Relaxed structures: Fm-3m Xe(111) on I41/amd ThSiO4(100)

6 cells of Xe(111) on 2 of ThSiO4(100), with [1-21] along [010]; the film is strained by −2.5% and −5.0% in the plane and +2.1% along its normal. The learned potential PET-MAD placed the film on the substrate, for up to three pairs of terminations. DFT then relaxed up to 6 Å on each side of the interface, with the rest of the substrate held and the rest of the film rigid, and the same atoms of each slab alone.

The interface (O96Si24Th24Xe36), relaxed in r2SCAN+rVV10:
180
Lattice="0 7.1245 0 -12.6614 0 0 0 0 56" pbc="T T F"
O -7.477 3.557 7.509
O -1.147 3.557 7.509
O -6.775 7.122 7.506
O -0.444 7.122 7.506
O -9.014 1.237 8.607
O -2.684 1.237 8.607
O -11.563 2.316 8.604
O -5.233 2.316 8.604
Si -12.649 3.557 8.62
Si -6.319 3.557 8.62
O -11.565 4.799 8.601
O -5.234 4.799 8.601
O -9.013 5.877 8.602
O -2.683 5.877 8.602
Si -7.93 7.12 8.621
Si -1.599 7.12 8.621
Th -9.38 3.558 8.702
Th -3.05 3.558 8.702
Th -11.2 7.118 8.703
Th -4.869 7.118 8.703
O -7.302 3.561 9.977
O -0.971 3.561 9.977
O -6.94 7.122 9.974
O -0.61 7.122 9.974
O -10.009 3.563 10.957
O -3.679 3.563 10.957
O -10.567 7.12 10.958
O -4.236 7.12 10.958
O -8.467 1.256 12.227
O -2.136 1.256 12.227
O -12.108 2.298 12.227
O -5.777 2.298 12.227
Si -11.069 3.56 12.213
Th -7.896 3.557 12.229
Si -4.738 3.56 12.213
Th -1.565 3.557 12.229
O -12.109 4.82 12.229
O -5.778 4.82 12.229
O -8.466 5.859 12.228
O -2.135 5.859 12.228
Si -9.507 7.119 12.212
Th -6.349 7.122 12.228
Si -3.176 7.119 12.212
Th -0.019 7.122 12.228
O -10.54 0 13.478
O -4.21 0 13.478
O -10.035 3.562 13.478
O -3.704 3.562 13.478
O -6.869 0 14.519
O -0.539 0 14.519
O -7.375 3.562 14.519
O -1.044 3.562 14.519
Th -11.079 0 15.78
Si -7.913 0 15.78
Th -4.748 0 15.78
Si -1.583 0 15.78
O -8.957 1.261 15.78
O -2.627 1.261 15.78
O -11.617 2.302 15.78
O -5.287 2.302 15.78
Th -9.496 3.562 15.78
Si -6.331 3.562 15.78
Th -3.165 3.562 15.78
Si 0 3.562 15.78
O -11.617 4.823 15.78
O -5.287 4.823 15.78
O -8.957 5.864 15.78
O -2.627 5.864 15.78
O -6.869 0 17.041
O -0.539 0 17.041
O -7.375 3.562 17.041
O -1.044 3.562 17.041
O -10.54 0 18.082
O -4.21 0 18.082
O -10.035 3.562 18.082
O -3.704 3.562 18.082
Si -9.496 0 19.342
Th -6.331 0 19.342
Si -3.165 0 19.342
Th 0 0 19.342
O -8.452 1.261 19.342
O -2.121 1.261 19.342
O -12.123 2.302 19.342
O -5.792 2.302 19.342
Si -11.079 3.562 19.342
Th -7.913 3.562 19.342
Si -4.748 3.562 19.342
Th -1.583 3.562 19.342
O -12.123 4.823 19.342
O -5.792 4.823 19.342
O -8.452 5.864 19.342
O -2.121 5.864 19.342
O -10.54 0 20.603
O -4.21 0 20.603
O -10.035 3.562 20.603
O -3.704 3.562 20.603
O -6.869 0 21.644
O -0.539 0 21.644
O -7.375 3.562 21.644
O -1.044 3.562 21.644
Th -4.731 0 22.894
Si -1.567 -0.001 22.917
O -8.942 1.258 22.916
O -2.608 1.262 22.909
O -11.634 2.301 22.916
O -5.304 2.298 22.907
Th -9.514 3.562 22.894
Si -6.346 3.56 22.917
Th -3.183 3.56 22.894
Si -0.016 3.563 22.917
O -11.635 4.825 22.908
O -5.302 4.821 22.916
O -8.94 5.86 22.908
O -2.611 5.863 22.916
Th -11.062 7.123 22.894
Si -7.898 7.122 22.917
O -0.509 0.006 24.178
O -7.404 3.554 24.178
O -1.073 3.565 24.178
O -6.84 7.116 24.177
O -4.133 0.03 25.164
O -3.78 3.525 25.163
O -10.112 3.591 25.164
O -10.463 7.087 25.163
Th -12.538 -0.001 26.449
Th -8.036 3.554 26.448
Th -1.705 3.561 26.448
Th -6.209 7.116 26.448
O -8.395 1.238 26.482
O -12.18 2.315 26.482
Si -11.102 3.558 26.501
Si -4.773 3.558 26.498
O -5.85 4.801 26.482
O -2.063 5.877 26.482
Si -9.472 7.119 26.5
Si -3.14 7.12 26.499
O -2.059 1.236 26.574
O -5.854 2.317 26.573
O -12.184 4.799 26.574
O -8.39 5.879 26.574
O -10.607 0.028 27.638
O -9.966 3.525 27.638
O -3.636 3.591 27.635
O -4.277 7.086 27.635
Xe -8.16 1.709 30.049
Xe -12.462 1.803 30.072
Xe -6.112 5.303 30.068
Xe -1.827 5.332 30.076
Xe -3.972 1.764 30.537
Xe -10.305 5.333 30.551
Xe -6.117 0.623 33.934
Xe -1.839 0.606 33.908
Xe -10.301 0.677 33.904
Xe -8.155 4.197 33.937
Xe -3.963 4.195 33.938
Xe -12.423 4.178 33.963
Xe -10.295 3.034 37.517
Xe -6.075 3.034 37.517
Xe -1.854 3.034 37.517
Xe -12.405 6.596 37.517
Xe -8.185 6.596 37.517
Xe -3.965 6.596 37.517
Xe -12.405 1.846 41.125
Xe -8.185 1.846 41.125
Xe -3.965 1.846 41.125
Xe -10.295 5.408 41.125
Xe -6.075 5.408 41.125
Xe -1.854 5.408 41.125
Xe -10.294 0.653 44.73
Xe -6.074 0.653 44.73
Xe -1.853 0.653 44.73
Xe -12.405 4.216 44.73
Xe -8.184 4.216 44.73
Xe -3.963 4.216 44.73
Xe -10.294 3.032 48.335
Xe -6.074 3.032 48.335
Xe -1.853 3.032 48.335
Xe -12.404 6.595 48.335
Xe -8.184 6.595 48.335
Xe -3.963 6.595 48.335

The strained slab of Fm-3m Xe(111) alone (Xe36), relaxed in r2SCAN+rVV10:
36
Lattice="0 7.1245 0 -12.6614 0 0 0 0 32" pbc="T T F"
Xe -12.41 1.784 6.957
Xe -8.189 1.787 6.967
Xe -3.969 1.786 6.96
Xe -10.3 5.349 6.953
Xe -6.08 5.348 6.957
Xe -1.858 5.348 6.952
Xe -10.304 0.626 10.592
Xe -6.083 0.626 10.598
Xe -1.859 0.623 10.591
Xe -12.411 4.187 10.588
Xe -8.191 4.19 10.599
Xe -3.969 4.187 10.591
Xe -10.279 3.039 14.23
Xe -6.058 3.039 14.23
Xe -1.838 3.039 14.23
Xe -12.389 6.602 14.23
Xe -8.168 6.602 14.23
Xe -3.948 6.602 14.23
Xe -12.389 1.852 17.838
Xe -8.168 1.852 17.838
Xe -3.948 1.852 17.838
Xe -10.279 5.414 17.838
Xe -6.058 5.414 17.838
Xe -1.838 5.414 17.838
Xe -10.277 0.659 21.443
Xe -6.057 0.659 21.443
Xe -1.837 0.659 21.443
Xe -12.388 4.221 21.443
Xe -8.167 4.221 21.443
Xe -3.947 4.221 21.443
Xe -10.277 3.038 25.048
Xe -6.057 3.038 25.048
Xe -1.836 3.038 25.048
Xe -12.387 6.6 25.048
Xe -8.167 6.6 25.048
Xe -3.947 6.6 25.048
